Relaxed structures from a DFT study of an adlayer of atomic Ta on Al-terminated Al3Ta(110)

They can include metastable forms and reference structures, such as a clean host or a free molecule. Learned potentials proposed many of the starting structures, and made any amorphous part.

A slab (Al66Ta36), relaxed in rev-vdW-DF2 with the first 48 atoms held:
102
Lattice="10.8783 0 0 -2.7196 12.8247 0 0 0 25" pbc="T T F"
Al 1.36 2.138 6
Al 4.079 2.138 6
Al 6.799 2.138 6
Al 9.518 2.138 6
Al -1.36 6.412 6
Al 1.36 6.412 6
Al 4.079 6.412 6
Al 6.799 6.412 6
Al -1.36 10.687 6
Al 1.36 10.687 6
Al 4.079 10.687 6
Al 6.799 10.687 6
Al 0 0 7.36
Ta 2.72 0 7.36
Al 5.439 0 7.36
Ta 8.159 0 7.36
Ta 0 4.275 7.36
Al 2.72 4.275 7.36
Ta 5.439 4.275 7.36
Al 8.159 4.275 7.36
Al 0 8.55 7.36
Ta 2.72 8.55 7.36
Al 5.439 8.55 7.36
Ta 8.159 8.55 7.36
Al 1.36 2.138 8.72
Al 4.079 2.138 8.72
Al 6.799 2.138 8.72
Al 9.518 2.138 8.72
Al -1.36 6.412 8.72
Al 1.36 6.412 8.72
Al 4.079 6.412 8.72
Al 6.799 6.412 8.72
Al -1.36 10.687 8.72
Al 1.36 10.687 8.72
Al 4.079 10.687 8.72
Al 6.799 10.687 8.72
Ta 0 0 10.079
Al 2.72 0 10.079
Ta 5.439 0 10.079
Al 8.159 0 10.079
Al 0 4.275 10.079
Ta 2.72 4.275 10.079
Al 5.439 4.275 10.079
Ta 8.159 4.275 10.079
Ta 0 8.55 10.079
Al 2.72 8.55 10.079
Ta 5.439 8.55 10.079
Al 8.159 8.55 10.079
Al 4.076 2.142 11.408
Al 4.08 6.417 11.409
Al 6.787 6.412 11.448
Al -1.354 10.678 11.4
Al 1.352 10.676 11.404
Al 4.065 10.694 11.422
Al 6.801 10.691 11.414
Al 1.353 2.122 11.482
Al 9.522 2.141 11.482
Al 6.801 2.163 11.463
Al 1.37 6.407 11.45
Al 9.515 6.403 11.481
Al 5.422 8.603 12.741
Al 5.442 0.038 12.757
Ta 8.169 0.006 12.768
Ta -0.012 4.258 12.827
Al 2.711 4.264 12.757
Al 8.158 4.299 12.794
Al 0.015 8.441 12.779
Ta 8.158 8.558 12.775
Al 8.16 12.812 12.78
Ta 2.716 8.559 12.93
Ta -0.015 12.81 12.929
Ta 5.442 4.286 12.98
Al 4.037 2.132 14.024
Al 4.049 6.428 14.02
Al -1.242 10.506 14.021
Al 1.438 10.729 14.01
Al 6.805 10.641 14.12
Al 4.142 10.803 14.1
Al 6.853 2.056 14.226
Al 1.293 6.313 14.194
Al 6.797 6.62 14.159
Al 1.246 2.151 14.273
Al 9.474 2.136 14.363
Al -1.38 6.506 14.427
Ta 7.753 4.473 15.419
Ta 0.399 8.638 15.45
Ta 5.215 8.589 15.427
Ta -2.411 12.421 15.437
Ta 5.247 0.052 15.483
Ta 2.879 4.258 15.459
Ta -0.125 4.255 15.615
Ta 8.182 8.789 15.623
Ta 5.583 12.717 15.623
Ta 2.839 1.245 16.243
Ta 5.281 3.027 16.188
Ta 5.328 5.751 16.246
Ta 2.799 7.188 16.235
Ta 2.764 9.906 16.175
Ta 0.07 11.358 16.215
Ta -0.079 1.785 16.777
Ta 8.07 2.354 16.8
Ta 6.738 10.608 16.842

A slab (Al66Ta36), relaxed in rev-vdW-DF2 with the first 48 atoms held:
102
Lattice="10.8783 0 0 -2.7196 12.8247 0 0 0 25" pbc="T T F"
Al 1.36 2.138 6
Al 4.079 2.138 6
Al 6.799 2.138 6
Al 9.518 2.138 6
Al -1.36 6.412 6
Al 1.36 6.412 6
Al 4.079 6.412 6
Al 6.799 6.412 6
Al -1.36 10.687 6
Al 1.36 10.687 6
Al 4.079 10.687 6
Al 6.799 10.687 6
Al 0 0 7.36
Ta 2.72 0 7.36
Al 5.439 0 7.36
Ta 8.159 0 7.36
Ta 0 4.275 7.36
Al 2.72 4.275 7.36
Ta 5.439 4.275 7.36
Al 8.159 4.275 7.36
Al 0 8.55 7.36
Ta 2.72 8.55 7.36
Al 5.439 8.55 7.36
Ta 8.159 8.55 7.36
Al 1.36 2.138 8.72
Al 4.079 2.138 8.72
Al 6.799 2.138 8.72
Al 9.518 2.138 8.72
Al -1.36 6.412 8.72
Al 1.36 6.412 8.72
Al 4.079 6.412 8.72
Al 6.799 6.412 8.72
Al -1.36 10.687 8.72
Al 1.36 10.687 8.72
Al 4.079 10.687 8.72
Al 6.799 10.687 8.72
Ta 0 0 10.079
Al 2.72 0 10.079
Ta 5.439 0 10.079
Al 8.159 0 10.079
Al 0 4.275 10.079
Ta 2.72 4.275 10.079
Al 5.439 4.275 10.079
Ta 8.159 4.275 10.079
Ta 0 8.55 10.079
Al 2.72 8.55 10.079
Ta 5.439 8.55 10.079
Al 8.159 8.55 10.079
Al 1.365 2.143 11.411
Al 4.079 2.141 11.405
Al 6.795 2.132 11.405
Al 9.517 2.135 11.416
Al -1.358 6.416 11.402
Al 6.797 6.418 11.401
Al -1.354 10.688 11.415
Al 6.793 10.689 11.411
Al 1.355 6.402 11.457
Al 4.083 6.403 11.455
Al 1.361 10.684 11.467
Al 4.079 10.685 11.468
Al 8.161 4.276 12.732
Al 0.002 0.003 12.753
Al 2.716 4.316 12.798
Al 0.007 8.547 12.792
Ta 2.72 8.525 12.776
Al 5.433 8.546 12.791
Al 2.719 12.773 12.761
Ta -0.006 4.273 12.902
Ta 5.444 4.289 12.887
Ta 8.16 8.551 12.931
Ta 0.015 12.822 12.907
Ta 5.426 12.822 12.915
Al 1.351 2.124 14.03
Al 9.52 2.13 14.049
Al 4.062 2.169 14.012
Al 6.805 2.171 14.019
Al -1.352 6.399 14.025
Al 6.802 6.399 14.021
Al 6.79 10.713 14.042
Al -1.348 10.722 14.051
Al 1.373 6.402 14.218
Al 4.062 6.389 14.217
Al 1.427 10.623 14.247
Al 4.025 10.621 14.248
Ta 5.451 0.203 15.421
Ta 8.168 4.266 15.428
Ta 10.859 0.001 15.462
Ta 2.682 4.108 15.487
Ta 2.726 8.414 15.54
Ta -0.27 8.571 15.513
Ta 5.703 8.568 15.513
Ta 5.42 3.027 16.147
Ta 2.721 1.37 16.179
Ta 8.135 1.406 16.187
Ta 0.015 2.936 16.185
Ta 8.163 7.167 16.182
Ta 8.155 9.994 16.226
Ta 5.542 11.513 16.242
Ta -0.206 5.566 16.253
Ta 5.657 5.65 16.275
Ta -0.073 11.437 16.269
Ta 2.74 10.796 16.774

A slab (Al66Ta40), relaxed in rev-vdW-DF2 with the first 48 atoms held:
106
Lattice="10.8783 0 0 -2.7196 12.8247 0 0 0 25" pbc="T T F"
Al 1.36 2.138 6
Al 4.079 2.138 6
Al 6.799 2.138 6
Al 9.518 2.138 6
Al -1.36 6.412 6
Al 1.36 6.412 6
Al 4.079 6.412 6
Al 6.799 6.412 6
Al -1.36 10.687 6
Al 1.36 10.687 6
Al 4.079 10.687 6
Al 6.799 10.687 6
Al 0 0 7.36
Ta 2.72 0 7.36
Al 5.439 0 7.36
Ta 8.159 0 7.36
Ta 0 4.275 7.36
Al 2.72 4.275 7.36
Ta 5.439 4.275 7.36
Al 8.159 4.275 7.36
Al 0 8.55 7.36
Ta 2.72 8.55 7.36
Al 5.439 8.55 7.36
Ta 8.159 8.55 7.36
Al 1.36 2.138 8.72
Al 4.079 2.138 8.72
Al 6.799 2.138 8.72
Al 9.518 2.138 8.72
Al -1.36 6.412 8.72
Al 1.36 6.412 8.72
Al 4.079 6.412 8.72
Al 6.799 6.412 8.72
Al -1.36 10.687 8.72
Al 1.36 10.687 8.72
Al 4.079 10.687 8.72
Al 6.799 10.687 8.72
Ta 0 0 10.079
Al 2.72 0 10.079
Ta 5.439 0 10.079
Al 8.159 0 10.079
Al 0 4.275 10.079
Ta 2.72 4.275 10.079
Al 5.439 4.275 10.079
Ta 8.159 4.275 10.079
Ta 0 8.55 10.079
Al 2.72 8.55 10.079
Ta 5.439 8.55 10.079
Al 8.159 8.55 10.079
Al 4.076 2.141 11.444
Al 6.798 2.139 11.444
Al 4.077 6.413 11.441
Al 6.801 6.409 11.441
Al -1.365 10.685 11.444
Al 1.359 10.689 11.446
Al 4.08 10.683 11.449
Al 1.358 2.147 11.453
Al 9.521 2.142 11.458
Al -1.36 6.415 11.457
Al 1.359 6.413 11.46
Al 6.795 10.684 11.452
Ta 2.711 0.012 12.782
Al 10.87 0.002 12.771
Al 2.719 4.281 12.781
Ta 5.438 4.279 12.781
Al 8.155 4.263 12.783
Ta 2.717 8.545 12.812
Al 5.432 8.538 12.77
Ta 8.147 8.537 12.804
Al -0.01 8.573 12.793
Al 2.709 12.82 12.768
Ta 5.433 12.817 12.803
Ta -0.001 4.286 12.852
Al 4.113 2.135 14.195
Al 6.862 2.146 14.196
Al 9.555 2.142 14.234
Al 1.405 2.179 14.216
Al -1.308 6.431 14.225
Al 1.384 6.407 14.233
Al 4.104 6.41 14.183
Al 6.844 6.372 14.187
Al -1.311 10.655 14.198
Al 1.388 10.692 14.203
Al 4.118 10.663 14.209
Al 6.844 10.679 14.215
Ta 5.545 0.005 15.46
Ta 2.825 4.281 15.476
Ta 8.231 4.277 15.473
Ta 5.507 8.517 15.48
Ta 0.09 8.612 15.471
Ta -2.613 12.816 15.46
Ta 2.791 0.002 15.646
Ta 5.508 4.226 15.656
Ta 0.045 4.29 15.713
Ta 2.778 8.515 15.668
Ta 8.195 8.476 15.659
Ta 5.523 12.79 15.681
Ta 1.299 1.994 17
Ta 6.752 1.955 17.028
Ta 4.011 2.282 17.04
Ta 9.465 2.294 17.029
Ta 4.176 6.319 16.98
Ta 6.759 6.452 16.991
Ta 6.78 10.48 17.025
Ta 1.313 10.555 17.02
Ta -1.411 10.845 17.006
Ta 4.02 10.813 17.01

A slab (Al66Ta40), relaxed in rev-vdW-DF2 with the first 48 atoms held:
106
Lattice="10.8783 0 0 -2.7196 12.8247 0 0 0 25" pbc="T T F"
Al 1.36 2.138 6
Al 4.079 2.138 6
Al 6.799 2.138 6
Al 9.518 2.138 6
Al -1.36 6.412 6
Al 1.36 6.412 6
Al 4.079 6.412 6
Al 6.799 6.412 6
Al -1.36 10.687 6
Al 1.36 10.687 6
Al 4.079 10.687 6
Al 6.799 10.687 6
Al 0 0 7.36
Ta 2.72 0 7.36
Al 5.439 0 7.36
Ta 8.159 0 7.36
Ta 0 4.275 7.36
Al 2.72 4.275 7.36
Ta 5.439 4.275 7.36
Al 8.159 4.275 7.36
Al 0 8.55 7.36
Ta 2.72 8.55 7.36
Al 5.439 8.55 7.36
Ta 8.159 8.55 7.36
Al 1.36 2.138 8.72
Al 4.079 2.138 8.72
Al 6.799 2.138 8.72
Al 9.518 2.138 8.72
Al -1.36 6.412 8.72
Al 1.36 6.412 8.72
Al 4.079 6.412 8.72
Al 6.799 6.412 8.72
Al -1.36 10.687 8.72
Al 1.36 10.687 8.72
Al 4.079 10.687 8.72
Al 6.799 10.687 8.72
Ta 0 0 10.079
Al 2.72 0 10.079
Ta 5.439 0 10.079
Al 8.159 0 10.079
Al 0 4.275 10.079
Ta 2.72 4.275 10.079
Al 5.439 4.275 10.079
Ta 8.159 4.275 10.079
Ta 0 8.55 10.079
Al 2.72 8.55 10.079
Ta 5.439 8.55 10.079
Al 8.159 8.55 10.079
Al 4.082 2.134 11.444
Al 6.802 2.139 11.441
Al 9.519 2.139 11.441
Al 1.358 6.413 11.446
Al -1.359 10.685 11.441
Al 1.359 10.687 11.44
Al 6.802 10.691 11.445
Al 1.361 2.137 11.454
Al 4.075 6.407 11.453
Al 6.794 6.413 11.462
Al 9.515 6.415 11.457
Al 4.082 10.688 11.454
Al 0.017 0.015 12.774
Ta 8.173 0.011 12.809
Ta -0.007 4.277 12.785
Al 2.706 4.262 12.774
Ta 5.429 4.262 12.821
Al 8.151 4.301 12.789
Al -0.009 8.538 12.785
Ta 2.713 8.55 12.782
Al 5.424 8.551 12.777
Ta 8.146 8.56 12.824
Ta 0.013 12.813 12.812
Al 2.738 12.811 12.776
Al 1.369 2.108 14.223
Al 4.07 2.104 14.193
Al 6.8 2.138 14.162
Al 9.543 2.148 14.182
Al 1.395 6.406 14.199
Al 4.138 6.401 14.214
Al 6.843 6.38 14.245
Al -1.337 6.46 14.241
Al -1.359 10.689 14.162
Al 1.39 10.679 14.183
Al 4.094 10.716 14.223
Al 6.792 10.721 14.191
Ta 5.342 0.005 15.469
Ta 2.813 4.26 15.47
Ta 8.271 4.25 15.486
Ta 0.119 8.579 15.486
Ta 5.552 8.562 15.465
Ta 8.064 12.82 15.465
Ta 2.794 8.508 15.643
Ta 8.13 0.146 15.694
Ta 5.484 4.144 15.705
Ta 0.053 4.307 15.654
Ta 8.204 8.687 15.71
Ta -0.027 12.679 15.698
Ta 1.367 2.118 16.988
Ta 3.997 2.052 16.974
Ta 9.605 2.169 16.993
Ta 4.082 6.21 17.016
Ta 9.47 6.303 17.026
Ta 1.316 6.593 17.038
Ta 6.796 6.554 17.002
Ta 1.452 10.641 16.993
Ta 4.088 10.705 16.986
Ta 6.716 10.784 16.973

A slab (Al66Ta40), relaxed in rev-vdW-DF2 with the first 48 atoms held:
106
Lattice="10.8783 0 0 -2.7196 12.8247 0 0 0 25" pbc="T T F"
Al 1.36 2.138 6
Al 4.079 2.138 6
Al 6.799 2.138 6
Al 9.518 2.138 6
Al -1.36 6.412 6
Al 1.36 6.412 6
Al 4.079 6.412 6
Al 6.799 6.412 6
Al -1.36 10.687 6
Al 1.36 10.687 6
Al 4.079 10.687 6
Al 6.799 10.687 6
Al 0 0 7.36
Ta 2.72 0 7.36
Al 5.439 0 7.36
Ta 8.159 0 7.36
Ta 0 4.275 7.36
Al 2.72 4.275 7.36
Ta 5.439 4.275 7.36
Al 8.159 4.275 7.36
Al 0 8.55 7.36
Ta 2.72 8.55 7.36
Al 5.439 8.55 7.36
Ta 8.159 8.55 7.36
Al 1.36 2.138 8.72
Al 4.079 2.138 8.72
Al 6.799 2.138 8.72
Al 9.518 2.138 8.72
Al -1.36 6.412 8.72
Al 1.36 6.412 8.72
Al 4.079 6.412 8.72
Al 6.799 6.412 8.72
Al -1.36 10.687 8.72
Al 1.36 10.687 8.72
Al 4.079 10.687 8.72
Al 6.799 10.687 8.72
Ta 0 0 10.079
Al 2.72 0 10.079
Ta 5.439 0 10.079
Al 8.159 0 10.079
Al 0 4.275 10.079
Ta 2.72 4.275 10.079
Al 5.439 4.275 10.079
Ta 8.159 4.275 10.079
Ta 0 8.55 10.079
Al 2.72 8.55 10.079
Ta 5.439 8.55 10.079
Al 8.159 8.55 10.079
Al 1.361 2.137 11.445
Al 4.081 2.135 11.442
Al 6.802 2.138 11.44
Al 1.361 6.412 11.444
Al 4.082 6.415 11.443
Al 6.803 6.412 11.441
Al 1.356 10.686 11.446
Al 9.522 2.138 11.457
Al -1.358 6.412 11.457
Al -1.364 10.686 11.457
Al 4.077 10.692 11.452
Al 6.796 10.686 11.461
Al 5.428 -0.001 12.77
Ta 8.15 0.01 12.818
Ta 0.02 4.275 12.837
Al 2.742 4.276 12.759
Ta 5.451 4.275 12.772
Al 8.174 4.273 12.798
Al -0.01 8.548 12.786
Ta 8.149 8.541 12.823
Ta 2.714 8.551 12.788
Al 5.428 8.561 12.773
Ta -0.007 12.823 12.787
Al 8.149 12.815 12.791
Al 1.37 2.138 14.192
Al 4.08 2.128 14.188
Al 6.811 2.154 14.184
Al 9.523 2.159 14.223
Al -1.352 6.384 14.226
Al 1.374 6.413 14.194
Al 4.086 6.425 14.19
Al 6.813 6.391 14.183
Al -1.336 10.65 14.23
Al 1.389 10.698 14.204
Al 4.13 10.69 14.217
Al 6.842 10.714 14.242
Ta 0.105 0.019 15.483
Ta 5.52 0.014 15.47
Ta 2.673 4.277 15.451
Ta 8.041 4.27 15.493
Ta 0.109 8.536 15.48
Ta 5.536 8.537 15.466
Ta 5.409 4.272 15.628
Ta 8.203 0.082 15.695
Ta 0.018 4.271 15.677
Ta 8.202 8.444 15.703
Ta 2.772 8.583 15.663
Ta 0.036 12.804 15.667
Ta 1.382 2.133 16.971
Ta 6.728 2.131 16.976
Ta 4.048 2.161 16.993
Ta 1.379 6.427 16.966
Ta 4.045 6.392 16.996
Ta 6.719 6.407 16.977
Ta 1.296 10.51 17.041
Ta 6.776 10.527 17.012
Ta -1.426 10.816 17.025
Ta 4.057 10.888 17.023

A slab (Al66Ta40), relaxed in rev-vdW-DF2 with the first 48 atoms held:
106
Lattice="10.8783 0 0 -2.7196 12.8247 0 0 0 25" pbc="T T F"
Al 1.36 2.138 6
Al 4.079 2.138 6
Al 6.799 2.138 6
Al 9.518 2.138 6
Al -1.36 6.412 6
Al 1.36 6.412 6
Al 4.079 6.412 6
Al 6.799 6.412 6
Al -1.36 10.687 6
Al 1.36 10.687 6
Al 4.079 10.687 6
Al 6.799 10.687 6
Al 0 0 7.36
Ta 2.72 0 7.36
Al 5.439 0 7.36
Ta 8.159 0 7.36
Ta 0 4.275 7.36
Al 2.72 4.275 7.36
Ta 5.439 4.275 7.36
Al 8.159 4.275 7.36
Al 0 8.55 7.36
Ta 2.72 8.55 7.36
Al 5.439 8.55 7.36
Ta 8.159 8.55 7.36
Al 1.36 2.138 8.72
Al 4.079 2.138 8.72
Al 6.799 2.138 8.72
Al 9.518 2.138 8.72
Al -1.36 6.412 8.72
Al 1.36 6.412 8.72
Al 4.079 6.412 8.72
Al 6.799 6.412 8.72
Al -1.36 10.687 8.72
Al 1.36 10.687 8.72
Al 4.079 10.687 8.72
Al 6.799 10.687 8.72
Ta 0 0 10.079
Al 2.72 0 10.079
Ta 5.439 0 10.079
Al 8.159 0 10.079
Al 0 4.275 10.079
Ta 2.72 4.275 10.079
Al 5.439 4.275 10.079
Ta 8.159 4.275 10.079
Ta 0 8.55 10.079
Al 2.72 8.55 10.079
Ta 5.439 8.55 10.079
Al 8.159 8.55 10.079
Al 1.354 2.123 11.436
Al 4.078 2.134 11.435
Al 1.362 6.42 11.434
Al 4.071 6.411 11.421
Al 6.794 6.41 11.428
Al 4.075 10.683 11.411
Al 6.797 10.683 11.45
Al 6.805 2.146 11.455
Al 9.519 2.139 11.457
Al -1.357 6.422 11.453
Al -1.354 10.682 11.457
Al 1.374 10.679 11.466
Al 2.707 4.208 12.743
Ta 8.177 0.003 12.808
Al 5.447 0.073 12.795
Ta -0.012 4.284 12.81
Ta 5.43 4.279 12.799
Al 8.152 4.282 12.778
Al 5.432 8.534 12.781
Ta 8.151 8.549 12.751
Al 0.002 8.568 12.833
Al -2.698 12.814 12.792
Ta 0.016 12.817 12.777
Ta 2.727 8.556 12.962
Al 4.118 10.773 14.03
Al 1.317 6.36 14.107
Al 4.067 6.35 14.071
Al 1.285 2.169 14.191
Al 4.069 2.172 14.204
Al 9.464 2.158 14.241
Al 6.806 6.422 14.15
Al -1.357 6.455 14.216
Al 6.778 10.636 14.214
Al -1.353 10.686 14.231
Al 1.341 10.736 14.23
Al 6.749 2.148 14.252
Ta 2.667 4.251 15.418
Ta 8.112 4.328 15.484
Ta 5.326 8.388 15.503
Ta 2.592 12.815 15.525
Ta 7.991 12.796 15.503
Ta 2.594 0.153 15.617
Ta 0.273 8.525 15.587
Ta 8.175 8.579 15.63
Ta -0.047 4.381 15.693
Ta 5.383 4.48 15.704
Ta 5.342 12.765 15.691
Ta 3.077 9.76 16.183
Ta 2.675 7.08 16.276
Ta 9.45 2.109 17.019
Ta 1.251 2.185 17.018
Ta 4.058 2.165 17.028
Ta 6.701 2.256 17.014
Ta 6.94 6.426 16.974
Ta -1.291 6.618 16.995
Ta 6.556 10.513 16.968
Ta -1.559 10.689 16.989
Ta 1.02 10.934 17.131

A slab (Al66Ta42), relaxed in rev-vdW-DF2 with the first 48 atoms held:
108
Lattice="10.8783 0 0 -2.7196 12.8247 0 0 0 25" pbc="T T F"
Al 1.36 2.138 6
Al 4.079 2.138 6
Al 6.799 2.138 6
Al 9.518 2.138 6
Al -1.36 6.412 6
Al 1.36 6.412 6
Al 4.079 6.412 6
Al 6.799 6.412 6
Al -1.36 10.687 6
Al 1.36 10.687 6
Al 4.079 10.687 6
Al 6.799 10.687 6
Al 0 0 7.36
Ta 2.72 0 7.36
Al 5.439 0 7.36
Ta 8.159 0 7.36
Ta 0 4.275 7.36
Al 2.72 4.275 7.36
Ta 5.439 4.275 7.36
Al 8.159 4.275 7.36
Al 0 8.55 7.36
Ta 2.72 8.55 7.36
Al 5.439 8.55 7.36
Ta 8.159 8.55 7.36
Al 1.36 2.138 8.72
Al 4.079 2.138 8.72
Al 6.799 2.138 8.72
Al 9.518 2.138 8.72
Al -1.36 6.412 8.72
Al 1.36 6.412 8.72
Al 4.079 6.412 8.72
Al 6.799 6.412 8.72
Al -1.36 10.687 8.72
Al 1.36 10.687 8.72
Al 4.079 10.687 8.72
Al 6.799 10.687 8.72
Ta 0 0 10.079
Al 2.72 0 10.079
Ta 5.439 0 10.079
Al 8.159 0 10.079
Al 0 4.275 10.079
Ta 2.72 4.275 10.079
Al 5.439 4.275 10.079
Ta 8.159 4.275 10.079
Ta 0 8.55 10.079
Al 2.72 8.55 10.079
Ta 5.439 8.55 10.079
Al 8.159 8.55 10.079
Al 1.361 2.137 11.449
Al 4.08 2.138 11.45
Al 6.8 2.137 11.449
Al 9.519 2.138 11.45
Al -1.359 6.412 11.449
Al 1.361 6.412 11.45
Al 4.08 6.412 11.449
Al 6.8 6.412 11.45
Al -1.359 10.687 11.45
Al 1.361 10.687 11.449
Al 4.08 10.687 11.45
Al 6.8 10.687 11.449
Al 0.002 0 12.783
Ta 2.722 -0.001 12.793
Al 5.441 0 12.783
Ta 8.161 0 12.793
Ta 0.002 4.275 12.792
Al 2.722 4.275 12.783
Ta 5.441 4.275 12.792
Al 8.161 4.275 12.783
Al 0.002 8.55 12.783
Al 5.441 8.55 12.783
Ta 2.722 8.55 12.793
Ta 8.161 8.55 12.793
Al 1.36 2.137 14.209
Al 4.081 2.138 14.21
Al 6.799 2.137 14.209
Al 9.52 2.138 14.21
Al -1.359 6.412 14.209
Al 1.362 6.413 14.21
Al 4.08 6.412 14.209
Al 6.801 6.412 14.21
Al -1.358 10.688 14.21
Al 1.36 10.687 14.209
Al 4.081 10.688 14.211
Al 6.799 10.687 14.209
Ta 0 0 15.496
Ta 5.439 0 15.495
Ta 2.72 4.274 15.496
Ta 8.159 4.274 15.496
Ta 0 8.549 15.495
Ta 5.439 8.549 15.495
Ta 2.72 0.004 15.669
Ta 8.16 0.004 15.669
Ta 0.001 4.278 15.668
Ta 5.44 4.278 15.669
Ta 2.72 8.553 15.669
Ta 8.16 8.553 15.669
Ta 1.36 2.14 17.046
Ta 4.085 2.132 17.048
Ta 6.799 2.139 17.046
Ta 9.524 2.133 17.047
Ta -1.359 6.414 17.046
Ta 1.365 6.406 17.047
Ta 4.08 6.415 17.046
Ta 6.804 6.408 17.048
Ta -1.354 10.683 17.047
Ta 1.36 10.69 17.045
Ta 4.085 10.683 17.047
Ta 6.799 10.688 17.045

A slab (Al66Ta43), relaxed in rev-vdW-DF2 with the first 48 atoms held:
109
Lattice="10.8783 0 0 -2.7196 12.8247 0 0 0 25" pbc="T T F"
Al 1.36 2.138 6
Al 4.079 2.138 6
Al 6.799 2.138 6
Al 9.518 2.138 6
Al -1.36 6.412 6
Al 1.36 6.412 6
Al 4.079 6.412 6
Al 6.799 6.412 6
Al -1.36 10.687 6
Al 1.36 10.687 6
Al 4.079 10.687 6
Al 6.799 10.687 6
Al 0 0 7.36
Ta 2.72 0 7.36
Al 5.439 0 7.36
Ta 8.159 0 7.36
Ta 0 4.275 7.36
Al 2.72 4.275 7.36
Ta 5.439 4.275 7.36
Al 8.159 4.275 7.36
Al 0 8.55 7.36
Ta 2.72 8.55 7.36
Al 5.439 8.55 7.36
Ta 8.159 8.55 7.36
Al 1.36 2.138 8.72
Al 4.079 2.138 8.72
Al 6.799 2.138 8.72
Al 9.518 2.138 8.72
Al -1.36 6.412 8.72
Al 1.36 6.412 8.72
Al 4.079 6.412 8.72
Al 6.799 6.412 8.72
Al -1.36 10.687 8.72
Al 1.36 10.687 8.72
Al 4.079 10.687 8.72
Al 6.799 10.687 8.72
Ta 0 0 10.079
Al 2.72 0 10.079
Ta 5.439 0 10.079
Al 8.159 0 10.079
Al 0 4.275 10.079
Ta 2.72 4.275 10.079
Al 5.439 4.275 10.079
Ta 8.159 4.275 10.079
Ta 0 8.55 10.079
Al 2.72 8.55 10.079
Ta 5.439 8.55 10.079
Al 8.159 8.55 10.079
Al -1.358 6.411 11.445
Al 1.36 6.422 11.43
Al 4.078 6.412 11.439
Al -1.359 10.677 11.429
Al 1.358 10.688 11.444
Al 6.801 10.688 11.439
Al 1.36 2.138 11.528
Al 4.068 2.129 11.457
Al 6.799 2.137 11.454
Al 9.53 2.146 11.457
Al 6.796 6.404 11.455
Al 4.082 10.695 11.455
Al 0.011 0.019 12.773
Al 5.433 0.011 12.8
Ta 8.176 0.012 12.813
Ta 0.011 4.314 12.785
Al 2.709 4.256 12.774
Ta 5.423 4.263 12.813
Al 8.166 4.265 12.801
Al 0.001 8.549 12.77
Ta 8.152 8.532 12.78
Ta 2.728 8.567 12.78
Al 5.44 8.55 12.785
Ta -0.01 12.786 12.784
Al 3.986 2.114 14.193
Al 6.798 2.138 14.204
Al 9.614 2.161 14.193
Al 6.792 6.395 14.234
Al 9.479 6.45 14.185
Al 1.385 6.48 14.164
Al 4.116 6.456 14.176
Al -1.383 10.619 14.162
Al 1.4 10.65 14.183
Al 6.762 10.645 14.175
Al 4.09 10.704 14.234
Al 1.36 2.138 15.159
Ta 5.483 0.04 15.525
Ta 8.115 4.234 15.527
Ta 2.764 4.426 15.463
Ta 0.002 8.551 15.498
Ta 5.44 8.551 15.504
Ta 8.118 12.673 15.461
Ta -0.009 4.496 15.603
Ta 0.009 12.604 15.599
Ta 8.148 0.08 15.718
Ta 5.453 4.204 15.717
Ta 2.754 8.543 15.682
Ta 8.126 8.564 15.682
Ta 9.901 2.116 16.938
Ta 3.701 2.154 16.937
Ta 6.788 2.126 17.038
Ta 4.073 6.389 17.042
Ta 6.805 10.716 17.042
Ta 6.83 6.343 17.053
Ta -1.366 6.498 17.066
Ta 1.367 6.561 17.134
Ta -1.362 10.534 17.136
Ta 1.366 10.608 17.067
Ta 4.053 10.758 17.053
Ta 1.366 0.762 17.715
Ta 1.356 3.502 17.716
